Relaxed surfaces of Sc3N2Pb2 (P-3m1)

Miller indices refer to the conventional cell with roughly a = 3.3 Å, c = 13.3 Å. A slab's termination, or an adsorbate's site, needn't be the most stable one. Unless it was free, the lattice is the bulk crystal's, which may come from another functional.

A (0001) slab (2 N, 2 Pb and 3 Sc atoms), relaxed in r2SCAN:
7
Lattice="3.2826 0 0 -1.6413 2.8428 0 0 0 24.9308" pbc="T T F"
Pb 0 0 7.29
Sc 0 1.895 10
N 1.641 0.948 11.139
Sc 0 0 12.465
N 0 1.895 13.791
Sc 1.641 0.948 14.931
Pb 0 0 17.641
